Relaxed crystal structures

YGeO3 (P-31m), relaxed in r2SCAN:
{"group": "P-31m", "cell": {"a": 5.566, "c": 5.954}, "sites": [["Y", "2c", "1/3", "2/3", 0], ["Ge", "2e", 0, 0, 0.2967], ["O", "6k", 0.3028, 0, 0.1956]]}

YGeO3 (P21/c), relaxed in r2SCAN:
{"group": "P2_1/n", "cell": {"a": 10.36, "b": 5.037, "c": 6.112, "beta": 100.61}, "sites": [["Y", "4e", 0.1724, 0.4306, -0.0266], ["Ge", "4e", 0.0866, 0.4097, 0.4201], ["O", "4e", 0.2002, 0.6289, 0.3298], ["O", "4e", 1.0082, 0.2937, 0.1563], ["O", "4e", 0.1786, 0.2094, 0.6317]]}

YGeO3 (P41212), no spin, relaxed in r2SCAN:
{"group": "P4_12_12", "cell": {"a": 6.831, "c": 11.704}, "sites": [["Y", "8b", 0.864, 0.3554, 0.1332], ["Ge", "8b", 0.8985, 0.1473, 0.6422], ["O", "8b", 0.0768, 0.9631, 0.6271], ["O", "8b", 0.0584, 0.3308, 0.5804], ["O", "8b", 0.6844, 0.1313, 0.5588]]}

YGeO3 (P21/c), relaxed in r2SCAN:
{"group": "P2_1/n", "cell": {"a": 6.734, "b": 6.486, "c": 7.29, "beta": 115.18}, "sites": [["Y", "4e", 0.8137, 0.9499, 0.136], ["Ge", "4e", 0.0539, 0.4649, 0.1823], ["O", "4e", 0.9852, 0.6538, 0.3257], ["O", "4e", 0.9035, 0.269, 0.233], ["O", "4e", 0.3328, 0.4415, 0.3402]]}

YGeO3 (Cc), relaxed in r2SCAN:
{"group": "Cc", "cell": {"a": 8.484, "b": 12.471, "c": 5.358, "beta": 86.41}, "sites": [["Y", "4a", 0.31, 0.1088, 0.75], ["Y", "4a", 0.7337, 0.1191, 0.7065], ["Ge", "4a", 0.0024, 0.0863, 0.2222], ["Ge", "4a", 0.5172, 0.1792, 0.2761], ["O", "4a", 0.1811, 0.0237, 0.0751], ["O", "4a", 0.8715, 1.0243, 0.9827], ["O", "4a", 0.5227, 0.0634, 0.4666], ["O", "4a", 0.524, 0.1577, 0.9555], ["O", "4a", 0.3385, 0.237, 0.3834], ["O", "4a", 0.6806, 0.2464, 0.3872]]}

YGeO3 (P41212), relaxed in r2SCAN:
{"group": "P4_12_12", "cell": {"a": 6.83, "c": 11.704}, "sites": [["Y", "8b", 0.864, 0.3554, 0.1333], ["Ge", "8b", 0.8985, 0.1473, 0.6422], ["O", "8b", 0.0768, 0.9631, 0.627], ["O", "8b", 0.0584, 0.3308, 0.5804], ["O", "8b", 0.6843, 0.1312, 0.5587]]}

YGeO3 (P21/m), no spin, relaxed in r2SCAN:
{"group": "P2_1/m", "cell": {"a": 7.19, "b": 8.32, "c": 5.13, "beta": 110.88}, "sites": [["Y", "4f", 0.2608, 0.4909, 0.0294], ["Ge", "2e", 0.3002, 0.75, 0.5516], ["Ge", "2e", 0.9654, 0.75, 0.5496], ["O", "4f", 0.4252, 0.5799, 0.7392], ["O", "2e", 0.3023, 0.75, 0.2088], ["O", "4f", 0.9404, 0.5782, 0.7395], ["O", "2e", 0.7962, 0.75, 0.202]]}

YGeO3 (Pnma), relaxed in r2SCAN:
{"group": "Pnma", "cell": {"a": 13.197, "b": 8.342, "c": 5.154}, "sites": [["Y", "8d", 0.1331, 0.4928, 0.3949], ["Ge", "4c", 0.3525, 0.25, 0.4008], ["Ge", "4c", 0.5219, 0.25, 0.5714], ["O", "8d", 0.2862, 0.0823, 0.5266], ["O", "4c", 0.3492, 0.25, 0.0583], ["O", "8d", 0.5315, 0.0779, 0.7713], ["O", "4c", 0.6075, 0.25, 0.3075]]}

YGeO3 (C2/m), relaxed in r2SCAN:
{"group": "C2/m", "cell": {"a": 6.502, "b": 9.426, "c": 4.805, "beta": 98.82}, "sites": [["Y", "4g", 0, 0.3181, 0], ["Ge", "4i", 0.175, 0, 0.4238], ["O", "4i", 0.367, 0, 0.7257], ["O", "8j", 0.2143, 0.1528, 0.2216]]}

YGeO3 (P21/c), relaxed in r2SCAN:
{"group": "P2_1/c", "cell": {"a": 4.777, "b": 10.629, "c": 5.714, "beta": 94.5}, "sites": [["Y", "4e", 0.9238, 0.3423, 0.061], ["Ge", "4e", 0.3965, 0.4109, 0.6057], ["O", "4e", 0.2146, 0.4629, 0.8487], ["O", "4e", 0.156, 0.3244, 0.4182], ["O", "4e", 0.6614, 0.3074, 0.7232]]}

YGeO3 (P-1), relaxed in r2SCAN:
{"group": "P-1", "cell": {"a": 5.451, "b": 8.207, "c": 12.561, "alpha": 90.28, "beta": 92.16, "gamma": 92.68}, "sites": [["Y", "2i", 0.2276, 0.3527, 0.2607], ["Y", "2i", 0.2294, 0.8229, 0.2511], ["Y", "2i", 0.2465, 0.8972, 0.9123], ["Y", "2i", 0.2578, 0.3871, 0.581], ["Ge", "2i", 0.1946, 0.2823, 0.9708], ["Ge", "2i", 0.2171, 0.9775, 0.667], ["Ge", "2i", 0.2894, 0.4754, 0.832], ["Ge", "2i", 0.3045, 0.7706, 0.5417], ["O", "2i", 0.0295, 0.1051, 0.2563], ["O", "2i", 0.0333, 0.4409, 0.7389], ["O", "2i", 0.0385, 0.8597, 0.0856], ["O", "2i", 0.0414, 0.6388, 0.5523], ["O", "2i", 0.0604, 0.33, 0.0905], ["O", "2i", 0.0741, 0.1546, 0.6278], ["O", "2i", 0.4066, 0.6779, 0.827], ["O", "2i", 0.4226, 0.8003, 0.416], ["O", "2i", 0.4289, 0.146, 0.984], ["O", "2i", 0.4423, 0.013, 0.7695], ["O", "2i", 0.469, 0.3719, 0.414], ["O", "2i", 0.4737, 0.6073, 0.2434]]}
